Relaxed structures from a DFT study of the Al adatom on Al/Au-terminated fluorite AuAl2(110)

They can include metastable forms and reference structures, such as a clean host or a free molecule. Learned potentials proposed many of the starting structures, and made any amorphous part.

The clean face (10 Al and 5 Au atoms), relaxed in r2SCAN with the first 6 atoms held:
15
Lattice="4.2512 0 0 0 6.0121 0 0 0 24" pbc="T T F"
Au 0 0 6.5
Al 2.126 1.503 6.5
Al 2.126 4.509 6.5
Al 0 1.503 8.626
Au 2.126 3.006 8.626
Al 0 4.509 8.626
Au 0 0 10.743
Al 2.126 1.473 10.734
Al 2.126 4.539 10.734
Au 2.126 3.006 12.833
Al 0 1.528 12.858
Al 0 4.485 12.858
Au 0 0 14.92
Al 2.126 1.486 14.96
Al 2.126 4.526 14.96

A slab (40 Al and 20 Au atoms), relaxed in r2SCAN with the first 24 atoms held:
60
Lattice="8.5024 -6.0121 0 8.5024 6.0121 0 0 0 24" pbc="T T F"
Al 6.377 -4.509 6.5
Al 2.126 -1.503 6.5
Al 6.377 -1.503 6.5
Al 10.628 -1.503 6.5
Au 0 0 6.5
Au 4.251 0 6.5
Au 8.502 0 6.5
Au 12.754 0 6.5
Al 2.126 1.503 6.5
Al 6.377 1.503 6.5
Al 10.628 1.503 6.5
Al 6.377 4.509 6.5
Al 8.502 -4.509 8.626
Au 6.377 -3.006 8.626
Au 10.628 -3.006 8.626
Al 4.251 -1.503 8.626
Al 8.502 -1.503 8.626
Al 12.754 -1.503 8.626
Al 4.251 1.503 8.626
Al 8.502 1.503 8.626
Al 12.754 1.503 8.626
Au 6.377 3.006 8.626
Au 10.628 3.006 8.626
Al 8.502 4.509 8.626
Al 2.126 -1.483 10.732
Al 6.377 -1.483 10.732
Al 10.628 -1.483 10.732
Al 14.879 -1.483 10.732
Au 0 0 10.739
Au 4.251 0 10.739
Au 8.502 0 10.739
Au 12.754 0 10.739
Al 2.126 1.483 10.732
Al 6.377 1.483 10.732
Al 10.628 1.483 10.732
Al 14.879 1.483 10.732
Al 8.502 -4.486 12.848
Au 6.377 -3.006 12.83
Au 10.628 -3.006 12.83
Al 4.251 -1.526 12.848
Al 8.502 -1.526 12.848
Al 12.754 -1.526 12.848
Al 4.251 1.526 12.848
Al 8.502 1.526 12.848
Al 12.754 1.526 12.848
Au 6.377 3.006 12.83
Au 10.628 3.006 12.83
Al 8.502 4.486 12.848
Au 0 0 14.927
Au 4.251 0 14.927
Au 8.502 0 14.927
Au 12.754 0 14.927
Al 2.126 -1.49 14.953
Al 6.377 -1.49 14.953
Al 10.628 -1.49 14.953
Al 14.879 -1.49 14.953
Al 2.126 1.49 14.953
Al 6.377 1.49 14.953
Al 10.628 1.49 14.953
Al 14.879 1.49 14.953

A slab (41 Al and 20 Au atoms), relaxed in r2SCAN with the first 24 atoms held:
61
Lattice="8.5024 -6.0121 0 8.5024 6.0121 0 0 0 24" pbc="T T F"
Al 6.377 -4.509 6.5
Al 2.126 -1.503 6.5
Al 6.377 -1.503 6.5
Al 10.628 -1.503 6.5
Au 0 0 6.5
Au 4.251 0 6.5
Au 8.502 0 6.5
Au 12.754 0 6.5
Al 2.126 1.503 6.5
Al 6.377 1.503 6.5
Al 10.628 1.503 6.5
Al 6.377 4.509 6.5
Al 8.502 -4.509 8.626
Au 6.377 -3.006 8.626
Au 10.628 -3.006 8.626
Al 4.251 -1.503 8.626
Al 8.502 -1.503 8.626
Al 12.754 -1.503 8.626
Al 4.251 1.503 8.626
Al 8.502 1.503 8.626
Al 12.754 1.503 8.626
Au 6.377 3.006 8.626
Au 10.628 3.006 8.626
Al 8.502 4.509 8.626
Al 6.374 -1.463 10.705
Al 10.631 -1.462 10.704
Au 8.502 0.026 10.724
Al 2.129 1.462 10.704
Al 14.877 1.463 10.705
Au 8.502 5.986 10.724
Au 4.252 0 10.75
Au 12.754 0 10.75
Al 6.376 1.515 10.767
Al 10.629 1.515 10.767
Al 6.376 4.497 10.767
Al 10.629 4.497 10.767
Al 8.503 -4.443 12.722
Al 8.503 -1.57 12.721
Au 6.35 -3.006 12.764
Au 10.656 -3.006 12.762
Al 12.761 -1.529 12.85
Al 4.259 1.529 12.85
Al 4.244 -1.53 12.85
Al 8.503 1.462 12.894
Al 12.746 1.529 12.85
Al 8.503 4.55 12.895
Au 6.407 3.006 12.96
Au 10.598 3.006 12.96
Al 2.047 -1.247 14.84
Al 14.959 -1.247 14.84
Al 6.456 1.246 14.84
Al 10.549 1.246 14.84
Au 8.503 -5.696 14.937
Au 8.502 -0.317 14.936
Au 4.251 0 14.947
Au 12.754 0 14.947
Al 6.198 -4.382 15.063
Al 6.197 -1.631 15.063
Al 10.807 -1.631 15.062
Al 2.305 1.631 15.061
Al 8.501 -3.006 15.474

A slab (41 Al and 20 Au atoms), relaxed in r2SCAN with the first 24 atoms held:
61
Lattice="8.5024 -6.0121 0 8.5024 6.0121 0 0 0 24" pbc="T T F"
Al 6.377 -4.509 6.5
Al 2.126 -1.503 6.5
Al 6.377 -1.503 6.5
Al 10.628 -1.503 6.5
Au 0 0 6.5
Au 4.251 0 6.5
Au 8.502 0 6.5
Au 12.754 0 6.5
Al 2.126 1.503 6.5
Al 6.377 1.503 6.5
Al 10.628 1.503 6.5
Al 6.377 4.509 6.5
Al 8.502 -4.509 8.626
Au 6.377 -3.006 8.626
Au 10.628 -3.006 8.626
Al 4.251 -1.503 8.626
Al 8.502 -1.503 8.626
Al 12.754 -1.503 8.626
Al 4.251 1.503 8.626
Al 8.502 1.503 8.626
Al 12.754 1.503 8.626
Au 6.377 3.006 8.626
Au 10.628 3.006 8.626
Al 8.502 4.509 8.626
Al 10.625 -1.462 10.704
Al 14.882 -1.463 10.704
Au 0 0 10.75
Au 4.251 -0.026 10.723
Au 8.502 0 10.75
Au 12.753 0.026 10.723
Al 2.123 1.462 10.704
Al 6.379 1.462 10.704
Al 6.377 -4.497 10.767
Al 6.377 -1.515 10.767
Al 10.627 1.515 10.767
Al 10.627 4.497 10.767
Al 12.753 -1.57 12.722
Al 4.251 1.569 12.722
Al 8.494 -4.483 12.85
Au 10.6 -3.006 12.763
Al 8.493 -1.53 12.849
Au 6.404 3.006 12.762
Al 4.251 -1.463 12.894
Al 8.51 1.529 12.851
Al 12.753 1.462 12.894
Al 8.51 4.483 12.851
Au 6.345 -3.006 12.96
Au 10.658 3.006 12.96
Al 6.297 -1.25 14.841
Al 2.203 -1.248 14.84
Al 10.705 1.246 14.84
Al 14.799 1.247 14.838
Au 8.501 -6.012 14.948
Au 12.752 -0.317 14.936
Au 8.5 -0.002 14.948
Au 4.25 0.315 14.936
Al 10.45 -4.383 15.062
Al 10.448 -1.631 15.062
Al 6.553 1.628 15.061
Al 6.554 4.382 15.062
Al 4.249 3.006 15.488

A slab (41 Al and 20 Au atoms), relaxed in r2SCAN with the first 24 atoms held:
61
Lattice="8.5024 -6.0121 0 8.5024 6.0121 0 0 0 24" pbc="T T F"
Al 6.377 -4.509 6.5
Al 2.126 -1.503 6.5
Al 6.377 -1.503 6.5
Al 10.628 -1.503 6.5
Au 0 0 6.5
Au 4.251 0 6.5
Au 8.502 0 6.5
Au 12.754 0 6.5
Al 2.126 1.503 6.5
Al 6.377 1.503 6.5
Al 10.628 1.503 6.5
Al 6.377 4.509 6.5
Al 8.502 -4.509 8.626
Au 6.377 -3.006 8.626
Au 10.628 -3.006 8.626
Al 4.251 -1.503 8.626
Al 8.502 -1.503 8.626
Al 12.754 -1.503 8.626
Al 4.251 1.503 8.626
Al 8.502 1.503 8.626
Al 12.754 1.503 8.626
Au 6.377 3.006 8.626
Au 10.628 3.006 8.626
Al 8.502 4.509 8.626
Al 2.131 -1.484 10.726
Al 6.365 -1.475 10.723
Al 10.624 -1.459 10.71
Au 8.482 0.007 10.716
Au 12.773 -0.007 10.716
Al 2.12 1.483 10.726
Al 10.632 1.459 10.71
Al 14.892 1.475 10.723
Au 0.008 -0.007 10.756
Au 4.243 0.006 10.756
Al 6.366 1.503 10.758
Al 6.387 4.509 10.758
Au 6.377 -3.006 12.8
Au 10.628 -2.975 12.776
Al 8.493 -1.53 12.806
Al 12.749 -1.513 12.823
Al 8.507 1.513 12.823
Al 12.764 1.529 12.806
Au 10.628 2.974 12.777
Al 8.495 -4.507 12.882
Al 4.259 -1.506 12.882
Al 4.23 1.499 12.883
Au 6.377 3.006 12.917
Al 8.523 4.513 12.883
Al 14.953 -1.283 14.819
Al 6.304 1.282 14.817
Al 10.654 -1.424 14.929
Au 8.465 -0.052 14.89
Au 12.791 0.051 14.889
Al 10.602 1.422 14.928
Al 6.434 -4.442 14.991
Al 10.65 -4.224 14.966
Al 6.32 -1.571 14.991
Au 0.127 0.046 15.043
Au 4.125 -0.045 15.043
Al 10.606 4.225 14.964
Al 2.126 -0.001 16.776
